Relaxed structures from a DFT study of Sc in place of Al paired with a vacancy of N at the 180° domain wall on (21-30) in wurtzite AlN

They can include metastable forms and reference structures, such as a clean host or a free molecule. Learned potentials proposed many of the starting structures, and made any amorphous part.

The defect with the wall at one place (Al107N107Sc, charge +1), relaxed in r2SCAN+rVV10:
215
Lattice="9.9454 0 0 0 8.2116 0 -0.0002 2.931 27.5021" pbc="T T T"
N 2.643 0.239 0.376
N 7.616 0.24 0.376
Al 4.557 0.25 0.378
Al 9.53 0.25 0.379
N 0.157 1.981 0.715
Al 2.071 1.969 0.715
N 5.129 1.981 0.714
Al 7.043 1.969 0.714
N 2.64 5.524 1.399
Al 4.56 5.527 1.401
N 7.613 5.524 1.398
Al 9.533 5.526 1.402
N 0.171 7.275 1.709
Al 2.057 7.269 1.697
N 5.143 7.276 1.709
Al 7.029 7.269 1.696
N 2.655 2.586 2.389
Al 4.544 2.585 2.378
N 7.627 2.586 2.388
Al 9.517 2.584 2.378
N 0.169 4.336 2.728
Al 2.06 4.341 2.716
N 5.141 4.337 2.727
Al 7.032 4.341 2.715
N 2.651 7.862 3.4
Al 4.546 7.864 3.396
N 7.623 7.862 3.399
Al 9.519 7.863 3.396
N 0.165 1.409 3.739
Al 2.062 1.407 3.734
N 5.137 1.41 3.739
Al 7.034 1.407 3.732
N 2.651 4.924 4.42
Al 4.547 4.925 4.412
N 7.624 4.924 4.419
Al 9.52 4.923 4.413
N 0.165 6.683 4.75
Al 2.063 6.685 4.741
Al 7.035 6.684 4.739
N 5.137 6.684 4.75
N 2.651 1.993 5.434
Al 4.548 1.993 5.421
N 7.624 1.993 5.432
Al 9.521 1.992 5.421
N 0.165 3.749 5.773
Al 2.062 3.751 5.762
N 5.137 3.751 5.772
Al 7.034 3.751 5.759
N 2.651 7.27 6.446
Al 4.548 7.27 6.433
N 7.624 7.27 6.443
Al 9.521 7.267 6.431
N 0.165 0.814 6.783
Al 2.062 0.816 6.774
N 5.137 0.817 6.783
Al 7.034 0.816 6.767
N 2.649 4.335 7.469
Al 4.547 4.336 7.454
N 7.623 4.334 7.465
Al 9.521 4.332 7.455
N 0.164 6.093 7.793
Al 2.061 6.096 7.783
N 5.135 6.097 7.797
Al 7.03 6.093 7.776
N 2.647 1.4 8.481
Al 4.544 1.406 8.458
N 7.626 1.4 8.474
Al 9.522 1.402 8.456
N 0.162 3.154 8.823
Al 2.059 3.158 8.805
N 5.132 3.16 8.819
Al 7.028 3.155 8.797
N 2.652 6.686 9.49
Al 4.541 6.681 9.479
N 7.625 6.683 9.485
Al 9.515 6.669 9.47
N 0.168 8.425 9.825
Al 2.066 8.438 9.827
N 5.142 8.438 9.823
Al 7.023 8.432 9.794
N 2.645 3.747 10.518
N 7.631 3.742 10.503
Al 9.514 3.735 10.508
Al 4.533 3.753 10.503
N 0.149 5.489 10.809
Al 2.073 5.501 10.804
N 5.117 5.499 10.815
Al 7.036 5.486 10.783
N 2.661 9.043 11.508
N 7.609 9.043 11.499
Al 9.503 9.03 11.462
Al 4.57 9.075 11.477
Al 2.075 2.56 11.847
N 5.132 2.586 11.844
Al 7.039 2.589 11.838
N 0.144 2.54 11.872
Al 0.218 6.15 12.541
N 2.15 6.138 12.593
Al 5.215 6.084 12.585
N 7.143 6.081 12.573
Al 2.805 7.839 12.933
Al 7.473 7.841 12.879
N 4.747 7.858 12.922
Al 0.258 3.242 13.626
N 2.17 3.196 13.618
Al 5.22 3.194 13.624
N 7.141 3.199 13.611
Al 2.741 4.944 13.933
N 4.629 4.942 13.932
Al 7.727 4.939 13.936
N 9.616 5.005 13.924
Sc 0.161 8.443 14.527
N 2.226 8.46 14.594
Al 5.248 8.466 14.634
N 7.211 8.462 14.606
Al 2.766 2.02 14.956
N 4.666 2.007 14.955
Al 7.706 2.059 14.97
N 9.583 2.132 14.976
N 2.164 5.528 15.631
Al 5.233 5.52 15.641
N 7.127 5.514 15.625
Al 0.271 5.51 15.669
Al 2.764 7.284 15.985
N 4.67 7.288 15.97
Al 7.706 7.256 16.017
N 9.589 7.228 16.052
N 2.167 2.59 16.646
Al 0.271 2.608 16.687
Al 5.232 2.595 16.673
N 7.124 2.592 16.661
Al 2.75 4.353 17
N 4.644 4.354 16.986
Al 7.72 4.351 17.006
N 9.619 4.353 17.009
Al 0.267 7.865 17.71
N 2.165 7.869 17.664
Al 5.232 7.872 17.689
N 7.125 7.873 17.677
Al 2.748 9.63 18.017
N 4.643 9.63 18.007
Al 7.721 9.63 18.021
N 9.621 9.628 18.008
Al 0.262 4.942 18.708
N 2.159 4.937 18.683
Al 5.234 4.938 18.695
N 7.131 4.94 18.684
Al 2.749 6.695 19.035
N 4.644 6.696 19.024
Al 7.721 6.696 19.043
N 9.618 6.697 19.047
Al 0.261 10.216 19.717
N 2.158 10.215 19.699
Al 5.234 10.215 19.712
N 7.132 10.215 19.702
Al 2.748 3.762 20.046
N 4.645 3.763 20.035
Al 7.72 3.763 20.048
N 9.617 3.762 20.042
Al 0.263 7.283 20.74
N 2.16 7.282 20.718
Al 5.233 7.282 20.727
N 7.129 7.283 20.721
Al 2.748 9.041 21.063
N 4.645 9.041 21.054
Al 7.72 9.041 21.066
N 9.617 9.042 21.059
Al 0.261 4.347 21.743
N 2.159 4.348 21.73
Al 5.234 4.348 21.738
N 7.131 4.348 21.731
Al 2.748 6.106 22.077
N 4.645 6.106 22.069
Al 7.72 6.106 22.079
N 9.617 6.105 22.076
N 2.159 9.626 22.749
Al 0.261 9.627 22.759
Al 5.233 9.626 22.756
N 7.131 9.627 22.751
Al 2.75 3.174 23.087
N 4.645 3.175 23.083
Al 7.722 3.175 23.088
N 9.618 3.174 23.086
Al 0.263 6.691 23.77
N 2.16 6.689 23.764
Al 5.235 6.692 23.766
N 7.132 6.69 23.765
Al 2.751 8.447 24.102
N 4.647 8.449 24.102
Al 7.723 8.447 24.102
N 9.619 8.449 24.104
Al 0.265 3.757 24.786
N 2.156 3.762 24.775
Al 5.237 3.757 24.784
N 7.128 3.762 24.776
Al 2.753 5.514 25.121
N 4.643 5.513 25.114
Al 7.726 5.514 25.122
N 9.616 5.512 25.116
Al 0.269 9.041 25.803
N 2.155 9.035 25.793
Al 5.241 9.041 25.802
N 7.127 9.035 25.794
Al 2.738 10.784 26.098
N 4.658 10.786 26.104
Al 7.711 10.784 26.098
N 9.63 10.786 26.105
Al 0.255 6.13 26.787
N 2.17 6.118 26.789
Al 5.227 6.13 26.785
N 7.142 6.118 26.789
Al 2.741 7.849 27.121
Al 7.714 7.849 27.121
N 4.655 7.86 27.126
N 9.628 7.86 27.127

The defect with the wall at one place (Al107N107Sc, charge +1), relaxed in r2SCAN+rVV10:
215
Lattice="9.9454 0 0 0 8.2116 0 -0.0002 2.931 27.5021" pbc="T T T"
N 2.644 0.24 0.376
N 7.617 0.241 0.377
Al 4.558 0.251 0.378
Al 9.531 0.251 0.379
N 0.158 1.981 0.715
Al 2.073 1.97 0.714
N 5.13 1.981 0.714
Al 7.044 1.97 0.715
N 2.643 5.526 1.398
Al 4.562 5.527 1.401
N 7.615 5.526 1.399
Al 9.535 5.527 1.401
N 0.173 7.276 1.708
Al 2.059 7.271 1.697
N 5.146 7.276 1.709
Al 7.031 7.271 1.697
N 2.658 2.588 2.388
Al 4.548 2.586 2.379
N 7.63 2.588 2.389
Al 9.52 2.585 2.378
N 0.173 4.338 2.726
Al 2.063 4.343 2.715
N 5.145 4.338 2.727
Al 7.036 4.343 2.716
N 2.655 7.863 3.399
Al 4.551 7.865 3.397
N 7.628 7.864 3.4
Al 9.524 7.865 3.396
N 0.17 1.41 3.738
Al 2.067 1.408 3.732
N 5.143 1.411 3.74
Al 7.039 1.409 3.733
N 2.657 4.926 4.418
Al 4.553 4.927 4.412
N 7.63 4.927 4.418
Al 9.526 4.926 4.411
N 0.172 6.685 4.749
Al 2.07 6.686 4.741
Al 7.042 6.687 4.742
N 5.144 6.686 4.752
N 2.659 1.995 5.431
Al 4.556 1.995 5.423
N 7.631 1.995 5.433
Al 9.528 1.994 5.419
N 0.173 3.751 5.77
Al 2.07 3.752 5.759
N 5.145 3.753 5.771
Al 7.042 3.753 5.76
N 2.66 7.272 6.444
Al 4.557 7.273 6.436
N 7.632 7.273 6.445
Al 9.529 7.271 6.43
N 0.174 0.817 6.781
Al 2.072 0.819 6.769
N 5.146 0.82 6.787
Al 7.042 0.82 6.772
Al 9.53 4.335 7.449
N 2.66 4.337 7.463
Al 4.557 4.338 7.452
N 7.633 4.338 7.464
N 0.176 6.094 7.79
Al 2.074 6.095 7.782
N 5.147 6.098 7.8
Al 7.042 6.097 7.783
N 2.661 1.405 8.475
Al 4.56 1.408 8.467
N 7.634 1.407 8.479
Al 9.529 1.408 8.453
N 0.174 3.161 8.819
Al 2.072 3.163 8.8
N 5.146 3.167 8.819
Al 7.041 3.167 8.803
N 2.664 6.68 9.489
Al 4.561 6.683 9.48
N 7.635 6.684 9.488
Al 9.528 6.674 9.46
N 0.181 8.431 9.815
Al 2.079 8.435 9.801
N 5.147 8.443 9.836
Al 7.04 8.439 9.807
N 2.661 3.75 10.508
Al 9.525 3.739 10.501
Al 4.555 3.75 10.504
N 7.639 3.758 10.509
N 0.184 5.5 10.826
Al 2.075 5.503 10.825
Al 7.042 5.512 10.831
N 5.152 5.509 10.85
N 2.665 9.036 11.509
Al 4.567 9.047 11.517
N 7.644 9.037 11.523
Al 9.523 9.032 11.465
Al 2.085 2.575 11.834
N 5.133 2.574 11.842
Al 7.052 2.586 11.833
N 0.158 2.549 11.861
N 2.644 6.103 12.511
Al 4.579 6.114 12.518
N 7.638 6.141 12.505
Al 9.555 6.151 12.461
Al 2.225 7.845 12.838
Al 7.038 7.855 12.836
N 5.129 7.864 12.874
Al 0.266 3.244 13.621
N 2.173 3.181 13.61
Al 5.222 3.191 13.619
N 7.137 3.208 13.606
N 9.65 4.995 13.944
Al 2.744 4.906 13.97
N 4.652 4.921 13.956
Al 7.723 4.937 13.958
Sc 0.001 8.433 14.55
N 2.122 8.443 14.576
N 7.256 8.464 14.62
Al 5.254 8.467 14.656
Al 2.737 1.989 14.94
N 4.644 1.992 14.947
Al 7.694 2.07 14.971
N 9.57 2.153 14.978
N 2.155 5.521 15.634
Al 5.225 5.519 15.637
N 7.115 5.517 15.63
Al 0.267 5.502 15.674
Al 2.73 7.283 15.962
N 4.641 7.289 15.961
Al 7.689 7.252 16.032
N 9.568 7.204 16.084
N 2.158 2.581 16.636
Al 0.262 2.607 16.688
Al 5.213 2.594 16.669
N 7.105 2.595 16.662
Al 2.742 4.345 17.003
Al 7.711 4.349 17.011
N 9.609 4.348 17.017
N 4.635 4.354 16.988
Al 0.257 7.861 17.72
N 2.154 7.864 17.655
Al 5.21 7.87 17.688
N 7.103 7.871 17.686
Al 2.736 9.626 18.014
N 4.63 9.629 18.006
Al 7.705 9.629 18.02
N 9.607 9.624 18.008
Al 0.251 4.94 18.712
N 2.149 4.933 18.682
Al 5.224 4.936 18.695
N 7.121 4.94 18.687
Al 2.738 6.691 19.031
N 4.631 6.693 19.023
Al 7.71 6.696 19.047
N 9.608 6.694 19.056
Al 0.25 10.214 19.717
N 2.147 10.212 19.696
Al 5.224 10.214 19.711
N 7.122 10.215 19.703
Al 2.739 3.759 20.046
N 4.636 3.761 20.036
N 9.608 3.759 20.045
Al 7.711 3.762 20.05
Al 0.255 7.282 20.744
N 2.152 7.281 20.715
Al 5.223 7.281 20.727
N 7.12 7.282 20.725
Al 2.74 9.04 21.061
N 4.637 9.04 21.054
Al 7.712 9.04 21.066
N 9.609 9.041 21.06
Al 0.254 4.346 21.744
N 2.152 4.346 21.73
Al 5.227 4.346 21.738
N 7.124 4.348 21.733
Al 2.742 6.105 22.076
N 4.638 6.104 22.07
Al 7.713 6.106 22.081
N 9.611 6.103 22.08
N 2.154 9.625 22.748
Al 0.255 9.626 22.76
Al 5.227 9.625 22.756
N 7.126 9.626 22.752
Al 2.744 3.173 23.087
N 4.64 3.174 23.084
Al 7.716 3.174 23.089
N 9.612 3.173 23.088
Al 0.259 6.691 23.772
N 2.156 6.689 23.763
Al 5.23 6.691 23.766
N 7.127 6.689 23.767
Al 2.747 8.447 24.101
N 4.643 8.448 24.102
Al 7.719 8.447 24.103
N 9.615 8.448 24.105
Al 0.262 3.757 24.786
N 2.153 3.762 24.776
Al 5.235 3.757 24.784
N 7.125 3.762 24.777
Al 2.751 5.514 25.121
N 4.641 5.512 25.114
Al 7.723 5.514 25.123
N 9.613 5.512 25.118
Al 0.267 9.041 25.803
N 2.153 9.035 25.793
Al 5.24 9.041 25.801
N 7.125 9.036 25.794
Al 2.737 10.784 26.098
N 4.657 10.786 26.104
Al 7.709 10.784 26.099
N 9.629 10.786 26.105
Al 0.254 6.13 26.787
N 2.169 6.119 26.789
Al 5.227 6.13 26.785
N 7.141 6.119 26.79
Al 2.741 7.849 27.121
Al 7.713 7.85 27.122
N 4.655 7.86 27.126
N 9.628 7.86 27.127

The defect with the wall at one place (Al107N107Sc, charge +1), relaxed in r2SCAN+rVV10:
215
Lattice="9.9454 0 0 0 8.2116 0 -0.0002 2.931 27.5021" pbc="T T T"
N 2.648 0.24 0.377
N 7.621 0.241 0.378
Al 4.562 0.251 0.379
Al 9.535 0.251 0.38
N 0.162 1.981 0.716
Al 2.077 1.97 0.715
N 5.134 1.981 0.715
Al 7.048 1.97 0.716
N 2.647 5.526 1.399
Al 4.566 5.528 1.402
N 7.619 5.527 1.4
Al 9.539 5.528 1.403
N 0.177 7.276 1.71
Al 2.063 7.271 1.698
N 5.15 7.277 1.71
Al 7.035 7.271 1.699
N 2.662 2.588 2.389
Al 4.551 2.586 2.379
N 7.634 2.588 2.389
Al 9.524 2.586 2.379
N 0.177 4.338 2.728
Al 2.067 4.343 2.716
N 5.149 4.339 2.728
Al 7.04 4.344 2.716
N 2.659 7.864 3.4
Al 4.555 7.866 3.398
N 7.632 7.864 3.401
Al 9.527 7.865 3.397
N 0.174 1.411 3.739
Al 2.071 1.409 3.733
N 5.146 1.412 3.74
Al 7.043 1.41 3.733
N 2.661 4.927 4.419
Al 4.557 4.928 4.413
N 7.634 4.927 4.419
Al 9.53 4.927 4.412
Al 2.074 6.687 4.742
Al 7.046 6.687 4.743
N 0.175 6.686 4.751
N 5.148 6.687 4.753
N 2.663 1.996 5.432
Al 4.559 1.996 5.422
N 7.635 1.996 5.433
Al 9.531 1.995 5.42
N 0.176 3.752 5.772
Al 2.074 3.754 5.761
N 5.149 3.754 5.772
Al 7.045 3.754 5.761
N 2.663 7.273 6.446
Al 4.56 7.274 6.435
N 7.636 7.274 6.446
Al 9.532 7.272 6.431
N 0.178 0.819 6.781
Al 2.075 0.82 6.769
N 5.15 0.821 6.784
Al 7.046 0.821 6.77
N 2.663 4.339 7.465
Al 4.56 4.341 7.453
N 7.636 4.34 7.465
Al 9.533 4.338 7.451
N 0.179 6.096 7.794
Al 2.077 6.098 7.784
N 5.15 6.1 7.801
Al 7.046 6.099 7.784
N 2.665 1.407 8.473
Al 4.562 1.41 8.462
N 7.637 1.408 8.476
Al 9.532 1.409 8.454
N 0.177 3.161 8.819
Al 2.076 3.164 8.804
N 5.148 3.167 8.819
Al 7.045 3.167 8.803
N 2.666 6.686 9.492
Al 4.564 6.686 9.481
N 7.638 6.687 9.491
Al 9.533 6.678 9.465
N 0.183 8.438 9.818
Al 2.08 8.443 9.803
N 5.153 8.448 9.83
Al 7.045 8.445 9.806
N 2.656 3.747 10.512
Al 9.529 3.739 10.495
Al 4.556 3.754 10.498
N 7.638 3.753 10.508
N 0.18 5.505 10.833
Al 2.078 5.505 10.822
N 5.15 5.513 10.847
Al 7.043 5.51 10.824
N 2.673 9.048 11.504
Al 4.579 9.05 11.507
N 7.64 9.04 11.521
Al 9.529 9.018 11.478
N 0.171 2.556 11.892
Al 2.069 2.587 11.872
N 5.148 2.584 11.866
Al 7.037 2.595 11.861
N 2.675 6.088 12.528
Al 4.573 6.09 12.54
N 7.638 6.118 12.533
Al 9.525 6.121 12.486
Al 2.286 7.851 12.836
Al 7.04 7.857 12.83
N 5.117 7.862 12.867
N 2.641 3.191 13.543
Al 4.561 3.198 13.541
N 7.603 3.215 13.526
Al 9.512 3.264 13.536
Al 2.08 4.928 13.885
N 5.126 4.933 13.882
Al 7.037 4.939 13.882
N 0.161 5.005 13.867
Sc 0.029 8.435 14.538
N 2.14 8.434 14.572
N 7.245 8.458 14.615
Al 5.258 8.468 14.652
Al 2.726 1.97 14.974
N 4.662 1.977 14.971
Al 7.685 2.044 14.996
N 9.597 2.126 15.004
Al 0.256 5.508 15.704
N 2.174 5.522 15.658
Al 5.211 5.526 15.674
N 7.129 5.519 15.661
Al 7.697 7.248 16.026
Al 2.741 7.273 15.964
N 4.644 7.29 15.962
N 9.572 7.21 16.078
N 2.159 2.582 16.646
Al 0.269 2.604 16.691
Al 5.221 2.591 16.666
N 7.108 2.598 16.666
Al 2.748 4.343 17.001
N 4.634 4.345 16.993
N 9.611 4.342 17.022
Al 7.719 4.351 17.01
Al 0.262 7.863 17.72
N 2.159 7.865 17.655
Al 5.218 7.873 17.689
N 7.11 7.873 17.683
Al 2.743 9.623 18.021
N 4.636 9.63 18.01
Al 7.712 9.628 18.025
N 9.612 9.624 18.014
Al 0.257 4.938 18.718
N 2.154 4.93 18.685
Al 5.23 4.933 18.7
N 7.126 4.937 18.691
Al 2.742 6.69 19.031
N 4.637 6.692 19.022
Al 7.714 6.695 19.046
N 9.613 6.693 19.054
Al 0.255 10.213 19.721
N 2.152 10.211 19.701
Al 5.229 10.213 19.714
N 7.127 10.214 19.706
Al 2.743 3.759 20.049
N 4.64 3.76 20.04
N 9.612 3.758 20.049
Al 7.716 3.762 20.053
Al 0.259 7.281 20.744
N 2.157 7.28 20.716
Al 5.228 7.28 20.727
N 7.125 7.281 20.724
Al 2.745 9.038 21.064
N 4.641 9.039 21.056
Al 7.716 9.039 21.068
N 9.614 9.039 21.064
Al 0.259 4.345 21.747
N 2.156 4.346 21.733
Al 5.231 4.346 21.741
N 7.128 4.347 21.736
Al 2.746 6.104 22.077
N 4.642 6.104 22.07
Al 7.718 6.105 22.082
N 9.615 6.103 22.081
Al 0.259 9.625 22.762
N 2.158 9.625 22.751
Al 5.231 9.624 22.758
N 7.13 9.626 22.754
Al 2.749 3.173 23.089
N 4.644 3.173 23.086
Al 7.721 3.173 23.091
N 9.617 3.173 23.09
Al 0.263 6.691 23.773
N 2.16 6.689 23.764
Al 5.235 6.691 23.767
N 7.131 6.689 23.767
Al 2.751 8.446 24.103
N 4.647 8.448 24.104
Al 7.723 8.446 24.105
N 9.62 8.448 24.107
Al 0.266 3.757 24.788
N 2.157 3.762 24.777
Al 5.239 3.757 24.785
N 7.129 3.762 24.779
Al 2.755 5.514 25.122
N 4.645 5.512 25.115
Al 7.727 5.514 25.124
N 9.617 5.511 25.119
Al 0.271 9.041 25.805
N 2.157 9.035 25.795
Al 5.244 9.041 25.803
N 7.129 9.036 25.796
Al 2.741 10.784 26.1
N 4.66 10.785 26.105
Al 7.713 10.784 26.101
N 9.633 10.785 26.107
Al 0.258 6.13 26.788
N 2.173 6.119 26.79
Al 5.231 6.13 26.786
N 7.145 6.119 26.791
Al 2.745 7.849 27.122
Al 7.717 7.85 27.123
N 4.659 7.86 27.128
N 9.632 7.86 27.129

The defect with the wall at one place (Al107N107Sc, charge +1), relaxed in r2SCAN+rVV10:
215
Lattice="9.9454 0 0 0 8.2116 0 -0.0002 2.931 27.5021" pbc="T T T"
N 2.648 0.241 0.377
N 7.62 0.241 0.377
Al 4.562 0.252 0.379
Al 9.534 0.252 0.379
N 0.162 1.981 0.715
Al 2.076 1.97 0.715
N 5.134 1.982 0.715
Al 7.048 1.971 0.715
N 2.646 5.527 1.399
Al 4.565 5.529 1.402
N 7.618 5.527 1.399
Al 9.537 5.528 1.402
N 0.176 7.277 1.709
Al 2.062 7.271 1.697
N 5.148 7.277 1.71
Al 7.034 7.272 1.697
N 2.66 2.589 2.388
Al 4.55 2.587 2.378
N 7.632 2.589 2.389
Al 9.522 2.587 2.378
N 0.174 4.339 2.727
Al 2.065 4.344 2.715
N 5.147 4.339 2.728
Al 7.037 4.344 2.716
N 2.656 7.865 3.399
Al 4.552 7.867 3.397
N 7.629 7.865 3.4
Al 9.524 7.866 3.395
N 0.171 1.412 3.737
Al 2.068 1.41 3.731
N 5.143 1.412 3.739
Al 7.04 1.41 3.733
N 2.657 4.928 4.418
Al 4.553 4.929 4.412
N 7.63 4.928 4.419
Al 9.525 4.928 4.411
N 0.171 6.687 4.749
Al 2.069 6.688 4.739
Al 7.041 6.689 4.742
N 5.144 6.688 4.752
N 2.658 1.998 5.429
Al 4.555 1.998 5.421
N 7.63 1.997 5.433
Al 9.526 1.997 5.418
N 0.171 3.753 5.77
Al 2.069 3.755 5.758
N 5.144 3.755 5.772
Al 7.04 3.755 5.761
N 2.658 7.275 6.442
Al 4.555 7.275 6.433
N 7.63 7.275 6.446
Al 9.526 7.273 6.428
N 0.171 0.82 6.778
Al 2.069 0.822 6.765
N 5.144 0.822 6.784
Al 7.039 0.822 6.772
Al 9.526 4.339 7.448
N 2.656 4.341 7.463
Al 4.554 4.342 7.452
N 7.63 4.34 7.466
N 0.172 6.098 7.79
Al 2.069 6.099 7.779
N 5.142 6.102 7.798
Al 7.038 6.1 7.783
Al 9.522 1.412 8.447
N 2.658 1.41 8.468
Al 4.556 1.412 8.461
N 7.628 1.409 8.48
N 0.169 3.163 8.818
Al 2.069 3.166 8.8
N 5.141 3.169 8.819
Al 7.037 3.168 8.806
N 2.656 6.688 9.486
Al 4.555 6.688 9.478
N 7.629 6.688 9.489
Al 9.521 6.681 9.46
N 0.173 8.44 9.811
Al 2.072 8.446 9.794
N 5.142 8.448 9.831
Al 7.036 8.443 9.815
Al 9.52 3.744 10.493
N 2.651 3.75 10.508
Al 4.554 3.754 10.501
N 7.629 3.755 10.515
N 0.173 5.509 10.825
Al 2.071 5.506 10.814
N 5.14 5.517 10.845
Al 7.032 5.517 10.828
N 2.65 9.046 11.498
Al 4.561 9.047 11.505
N 7.63 9.027 11.532
Al 9.515 9.046 11.454
N 0.161 2.568 11.889
Al 2.066 2.591 11.861
N 5.14 2.585 11.867
Al 7.034 2.59 11.865
N 2.654 6.095 12.52
Al 4.557 6.093 12.534
N 7.631 6.123 12.533
Al 9.514 6.09 12.482
Al 2.148 7.846 12.808
N 5.104 7.866 12.881
Al 7.01 7.866 12.892
N 2.663 3.189 13.549
Al 4.551 3.186 13.564
N 7.62 3.181 13.563
Al 9.499 3.231 13.573
Al 2.076 4.935 13.874
N 5.126 4.934 13.872
Al 7.043 4.934 13.879
N 0.149 4.994 13.864
Sc 9.723 8.447 14.519
N 2.49 8.453 14.543
Al 4.528 8.478 14.559
N 7.611 8.452 14.554
N 5.098 1.993 14.897
Al 7.04 1.981 14.901
N 0.186 2.149 14.93
Al 2.091 2.056 14.918
Al 0.256 5.497 15.7
N 2.165 5.502 15.655
Al 5.22 5.541 15.662
N 7.137 5.526 15.652
Al 2.707 7.237 16.023
Al 7.718 7.25 16.015
N 4.612 7.277 15.979
N 9.626 7.204 16.093
Al 0.274 2.618 16.737
N 2.198 2.594 16.699
Al 5.219 2.6 16.694
N 7.137 2.592 16.667
Al 2.767 4.344 17.01
Al 7.72 4.34 16.995
N 9.607 4.343 17.023
N 4.648 4.356 16.988
Al 0.268 7.862 17.734
N 2.156 7.869 17.684
Al 5.231 7.871 17.671
N 7.122 7.87 17.667
Al 2.761 9.622 18.032
N 4.647 9.623 18.012
Al 7.72 9.628 18.011
N 9.616 9.621 18.02
Al 0.262 4.943 18.72
N 2.16 4.937 18.689
Al 5.241 4.938 18.699
N 7.134 4.934 18.683
Al 2.753 6.691 19.047
N 4.648 6.697 19.02
Al 7.718 6.693 19.039
N 9.614 6.693 19.062
Al 0.263 10.212 19.728
N 2.16 10.21 19.71
Al 5.241 10.211 19.716
N 7.136 10.21 19.7
N 4.647 3.759 20.035
Al 7.722 3.759 20.047
N 9.62 3.758 20.048
Al 2.749 3.759 20.05
Al 0.264 7.28 20.75
N 2.162 7.28 20.726
Al 5.236 7.281 20.726
N 7.13 7.28 20.72
Al 2.751 9.039 21.071
N 4.647 9.039 21.057
Al 7.722 9.039 21.066
N 9.619 9.038 21.067
Al 0.264 4.345 21.748
N 2.161 4.346 21.734
Al 5.237 4.345 21.739
N 7.133 4.346 21.731
Al 2.752 6.103 22.082
N 4.648 6.104 22.069
Al 7.722 6.104 22.079
N 9.619 6.101 22.083
Al 0.263 9.625 22.765
N 2.162 9.625 22.756
Al 5.236 9.624 22.758
N 7.134 9.625 22.752
Al 2.753 3.173 23.09
N 4.649 3.173 23.085
Al 7.725 3.173 23.089
N 9.62 3.172 23.091
Al 0.266 6.69 23.775
N 2.163 6.689 23.767
Al 5.238 6.691 23.767
N 7.135 6.689 23.765
Al 2.754 8.446 24.105
N 4.65 8.447 24.104
Al 7.726 8.446 24.104
N 9.622 8.447 24.108
Al 0.269 3.757 24.788
N 2.159 3.762 24.778
Al 5.241 3.757 24.785
N 7.132 3.762 24.777
Al 2.758 5.514 25.124
N 4.647 5.512 25.115
Al 7.729 5.514 25.123
N 9.619 5.511 25.12
Al 0.273 9.041 25.806
N 2.158 9.035 25.796
Al 5.245 9.041 25.803
N 7.131 9.035 25.795
Al 2.743 10.784 26.1
N 4.662 10.786 26.105
Al 7.715 10.784 26.099
N 9.634 10.785 26.107
Al 0.259 6.13 26.788
N 2.174 6.119 26.79
Al 5.232 6.131 26.786
N 7.146 6.119 26.79
Al 2.746 7.849 27.122
Al 7.718 7.849 27.122
N 4.66 7.86 27.128
N 9.632 7.86 27.129
